Relaxed surfaces of Mn3RhN (Pm-3m)

Miller indices refer to the conventional cell with roughly a = 3.9 Å. A slab's termination, or an adsorbate's site, needn't be the most stable one. Unless it was free, the lattice is the bulk crystal's, which may come from another functional.

A (100) slab (6 Mn, 2 N and 2 Rh atoms, net moment 1.4 μB), relaxed in RPBE with the first 5 atoms held:
10
Lattice="3.9348 0 0 0 3.9348 0 0 0 20.2872" pbc="T T F"
Mn 1.967 0 5.996
N 1.967 1.967 5.953
Mn 0 1.967 6.156
Rh 0 0 7.968
Mn 1.967 1.967 7.968
Mn 1.967 0 9.904
N 1.967 1.967 9.897
Mn 0 1.967 10.082
Rh 0 0 11.833
Mn 1.967 1.967 12.082

A (100) slab (6 Mn, 2 N and 2 Rh atoms, net moment 1.4 μB), relaxed in RPBE with the first 5 atoms held:
10
Lattice="3.9348 0 0 0 3.9348 0 0 0 20.2872" pbc="T T F"
Mn 1.967 1.967 5.753
Rh 0 0 6.01
Mn 0 1.967 7.771
N 1.967 1.967 7.87
Mn 1.967 0 7.968
Mn 1.967 1.967 9.837
Rh 0 0 9.851
Mn 0 1.967 11.654
Mn 1.967 0 11.811
N 1.967 1.967 11.853

A (100) slab with H added as an adsorbate (1 H, 12 Mn, 4 N and 4 Rh atoms, net moment 2.4 μB), relaxed in RPBE with the first 10 atoms held:
21
Lattice="3.9348 3.9348 0 -3.9348 3.9348 0 0 0 20.2872" pbc="T T F"
N -1.967 1.967 5.953
N 1.967 1.967 5.953
Mn -1.967 3.935 5.996
Mn 1.967 3.935 5.996
Mn 0 1.967 6.156
Mn 0 5.902 6.156
Rh 0 0 7.968
Mn -1.967 1.967 7.968
Mn 1.967 1.967 7.968
Rh 0 3.935 7.968
Mn -1.967 3.935 9.907
Mn 1.967 3.935 9.907
N -1.954 5.902 9.905
N 1.954 5.902 9.905
Mn 0 1.967 10.009
Mn 0 5.902 10.077
Rh 0 0.136 11.859
Rh 0 3.799 11.859
Mn -1.788 5.902 12.073
Mn 1.788 5.902 12.073
H 0 1.967 12.413

A (100) slab with H added as an adsorbate (1 H, 12 Mn, 4 N and 4 Rh atoms, net moment 2.3 μB), relaxed in RPBE with the first 10 atoms held:
21
Lattice="3.9348 3.9348 0 -3.9348 3.9348 0 0 0 20.2872" pbc="T T F"
N -1.967 1.967 5.953
N 1.967 1.967 5.953
Mn -1.967 3.935 5.996
Mn 1.967 3.935 5.996
Mn 0 1.967 6.156
Mn 0 5.902 6.156
Rh 0 0 7.968
Mn -1.967 1.967 7.968
Mn 1.967 1.967 7.968
Rh 0 3.935 7.968
N 1.967 1.974 9.905
Mn -1.967 3.935 9.863
Mn 1.967 3.935 9.878
N 1.967 5.895 9.905
Mn 0 1.967 10.091
Mn 0 5.902 10.091
Rh -3.721 3.935 11.893
Rh -0.213 3.935 11.893
Mn 1.967 2.202 12.098
Mn 1.967 5.667 12.098
H -1.967 3.935 12.512

A (100) slab with H added as an adsorbate (1 H, 12 Mn, 4 N and 4 Rh atoms, net moment 2.3 μB), relaxed in RPBE with the first 10 atoms held:
21
Lattice="3.9348 3.9348 0 -3.9348 3.9348 0 0 0 20.2872" pbc="T T F"
N -1.967 1.967 5.953
N 1.967 1.967 5.953
Mn -1.967 3.935 5.996
Mn 1.967 3.935 5.996
Mn 0 1.967 6.156
Mn 0 5.902 6.156
Rh 0 0 7.968
Mn -1.967 1.967 7.968
Mn 1.967 1.967 7.968
Rh 0 3.935 7.968
N -1.967 1.967 9.902
Mn -1.958 3.933 9.897
Mn 1.964 3.933 9.895
N -1.956 5.902 9.907
Mn 0.002 1.969 10.057
Mn 0.002 5.909 10.073
Rh 0.013 3.962 11.798
Rh -3.867 3.985 11.862
Mn -1.941 1.946 12.08
Mn 1.977 2.019 12.056
H 0.819 0.974 13.084

A (100) slab with N added as an adsorbate (12 Mn, 5 N and 4 Rh atoms, net moment 1.9 μB), relaxed in RPBE with the first 10 atoms held:
21
Lattice="3.9348 3.9348 0 -3.9348 3.9348 0 0 0 20.2872" pbc="T T F"
N -1.967 1.967 5.953
N 1.967 1.967 5.953
Mn -1.967 3.935 5.996
Mn 1.967 3.935 5.996
Mn 0 1.967 6.156
Mn 0 5.902 6.156
Rh 0 0 7.968
Mn -1.967 1.967 7.968
Mn 1.967 1.967 7.968
Rh 0 3.935 7.968
Mn -1.967 3.935 9.878
Mn 1.967 3.935 9.878
N -1.964 5.902 9.884
N 1.964 5.902 9.884
Mn 0 1.967 10.124
Mn 0 5.902 10.063
Rh 0 4.008 11.875
Rh 0 7.796 11.875
N 0 1.967 12.143
Mn -1.908 5.902 12.076
Mn 1.908 5.902 12.076

A (100) slab with N added as an adsorbate (12 Mn, 5 N and 4 Rh atoms, net moment 1.9 μB), relaxed in RPBE with the first 10 atoms held:
21
Lattice="3.9348 3.9348 0 -3.9348 3.9348 0 0 0 20.2872" pbc="T T F"
Mn -1.967 1.967 5.753
Mn 1.967 1.967 5.753
Rh 0 0 6.01
Rh 0 3.935 6.01
Mn 0 1.967 7.771
Mn 0 5.902 7.771
N -1.967 1.967 7.87
N 1.967 1.967 7.87
Mn -1.967 3.935 7.968
Mn 1.967 3.935 7.968
Mn -1.967 1.967 9.84
Mn 1.967 1.967 9.84
Rh 0 3.935 9.804
Rh 0 0 9.918
Mn 0 2.009 11.724
Mn 0 5.861 11.724
N -1.967 1.967 11.829
N 1.967 1.967 11.829
Mn -1.958 3.935 11.9
Mn 1.958 3.935 11.9
N 0 3.935 11.991
